Relaxed structures: ZnTe/CdS0.375Se0.375Te0.25 on GaSb(110)

Each layer is strained to the substrate's lattice, and an alloy is one quasirandom cell.

Bulk CdS0.375Se0.375Te0.25, strained in its (110) plane (16 Cd, 6 S, 6 Se and 4 Te atoms), relaxed in r2SCAN+rVV10:
32
Lattice="8.6394 0 0 0 12.218 0 0 0 8.6724" pbc="T T T"
Cd 0.162 0.117 1.083
Se 2.161 4.518 1.121
Se 6.481 4.504 1.125
Cd 4.309 6.062 1.095
S 2.149 10.743 1.124
Te 6.487 10.766 1.128
Cd 4.156 0.073 1.155
Cd 0.011 6.044 1.24
S 0.065 1.509 3.239
S 4.258 1.525 3.238
Cd 6.479 2.805 3.173
Cd 2.163 2.968 3.249
S 0.096 7.655 3.221
Se 4.241 7.653 3.229
Cd 2.107 9.279 3.244
Cd 6.551 8.956 3.251
Cd 4.168 0.095 5.347
Cd 0.104 6.14 5.255
Cd 0.151 0.138 5.421
Se 2.162 4.509 5.386
Te 6.481 4.511 5.39
Cd 4.218 6.16 5.418
S 2.15 10.752 5.378
Te 6.487 10.767 5.374
S 0.073 1.51 7.602
Se 4.262 1.522 7.6
Cd 2.097 3.065 7.593
Te 0.081 7.633 7.609
Se 4.205 7.636 7.617
Cd 6.373 9.105 7.585
Cd 2.227 9.436 7.592
Cd 6.556 2.898 7.677

A superlattice of the two layers (32 Cd, 12 S, 12 Se, 40 Te and 32 Zn atoms), relaxed in r2SCAN:
128
Lattice="8.6394 0 0 0 12.218 0 0 0 34.5149" pbc="T T T"
Zn 0.029 0.159 0.947
Zn 4.299 6.217 1.026
Zn 4.31 0.14 1.057
Te 2.174 4.662 1.15
Te 6.467 4.681 1.116
Zn 0.019 6.146 1.135
Te 2.168 10.846 1.096
Te 6.488 10.88 1.163
Te 4.327 1.647 3.232
Te 8.638 1.645 3.171
Te 4.326 7.759 3.183
Te 8.638 7.756 3.227
Zn 2.16 9.276 3.224
Zn 2.164 3.142 3.289
Zn 6.48 3.174 3.267
Zn 6.483 9.291 3.257
Zn 0.008 0.114 5.326
Zn 4.328 6.233 5.348
Zn 4.327 0.108 5.374
Te 2.168 4.712 5.396
Te 6.488 4.71 5.401
Zn 0.01 6.23 5.381
Te 2.165 10.805 5.379
Te 6.488 10.81 5.399
Te 0.005 1.644 7.492
Te 4.322 1.646 7.521
Zn 2.162 3.168 7.529
Zn 6.483 3.167 7.542
Te 0.006 7.757 7.533
Te 4.321 7.758 7.507
Zn 2.162 9.283 7.542
Zn 6.484 9.272 7.533
Zn 0.008 0.114 9.645
Zn 4.323 0.112 9.669
Te 2.164 4.697 9.677
Te 6.485 4.703 9.689
Zn 0.01 6.22 9.679
Zn 4.32 6.222 9.653
Te 2.164 10.808 9.7
Te 6.484 10.814 9.665
Te 0 1.641 11.803
Te 4.323 1.646 11.813
Zn 2.16 3.156 11.82
Zn 6.482 3.172 11.842
Te 0.002 7.762 11.815
Te 4.321 7.758 11.802
Zn 6.48 9.279 11.806
Zn 2.163 9.282 11.87
Zn 0.016 6.218 13.946
Zn 4.304 6.224 13.945
Te 6.48 10.818 13.937
Zn 0.013 0.111 13.952
Zn 4.311 0.115 13.956
Te 2.161 4.694 13.959
Te 6.479 4.709 13.995
Te 2.163 10.8 14.04
Zn 6.478 9.207 16.01
Te 0.012 1.651 16.092
Te 4.309 1.654 16.093
Zn 2.158 3.173 16.106
Zn 6.483 3.168 16.145
Te 0.026 7.75 16.083
Te 4.293 7.743 16.093
Zn 2.159 9.321 16.261
Se 6.493 4.439 18.241
Se 2.147 4.457 18.202
Te 6.485 10.591 18.213
Cd 0.003 6.025 18.307
Cd 4.319 5.977 18.299
S 2.143 10.566 18.258
Cd 4.16 12.135 18.315
Cd 0.148 12.169 18.343
Cd 6.476 2.681 20.261
Cd 2.159 2.878 20.328
S 0.068 1.401 20.441
S 4.246 1.404 20.379
S 0.093 7.532 20.375
Cd 6.541 8.822 20.376
Cd 2.104 9.152 20.418
Se 4.231 7.53 20.452
Cd 0.098 6.002 22.401
Se 2.16 4.372 22.513
Te 6.473 4.373 22.501
S 2.148 10.648 22.531
Te 6.481 10.649 22.497
Cd 4.169 12.213 22.509
Cd 0.139 0.025 22.619
Cd 4.216 6.021 22.626
Cd 2.093 2.952 24.739
Cd 6.37 8.995 24.722
Cd 2.216 9.309 24.728
S 0.065 1.398 24.787
Se 4.258 1.408 24.765
Cd 6.549 2.791 24.807
Te 0.071 7.507 24.75
Se 4.205 7.518 24.803
Se 2.155 4.403 26.946
Se 6.478 4.387 26.935
S 2.148 10.626 26.925
Cd 0.151 12.209 26.933
Cd 4.31 5.944 26.955
Te 6.485 10.626 26.968
Cd 4.163 12.168 26.988
Cd 0.002 5.93 27.066
Cd 6.475 2.682 28.976
Cd 2.104 9.148 29.026
S 0.063 1.394 29.081
S 4.251 1.409 29.07
Cd 2.158 2.866 29.081
S 0.092 7.525 29.065
Se 4.236 7.52 29.1
Cd 6.544 8.83 29.11
Cd 0.099 6.017 31.114
S 2.148 10.663 31.124
Se 2.159 4.378 31.244
Te 6.485 4.38 31.191
Te 6.481 10.635 31.245
Cd 4.183 12.204 31.187
Cd 0.129 0.021 31.264
Cd 4.229 6.022 31.295
Cd 2.233 9.292 33.278
Te 0.05 7.552 33.447
S 0.046 1.388 33.468
Se 4.286 1.403 33.465
Cd 6.552 2.818 33.51
Cd 2.101 2.93 33.469
Se 4.242 7.543 33.475
Cd 6.373 9.083 33.55
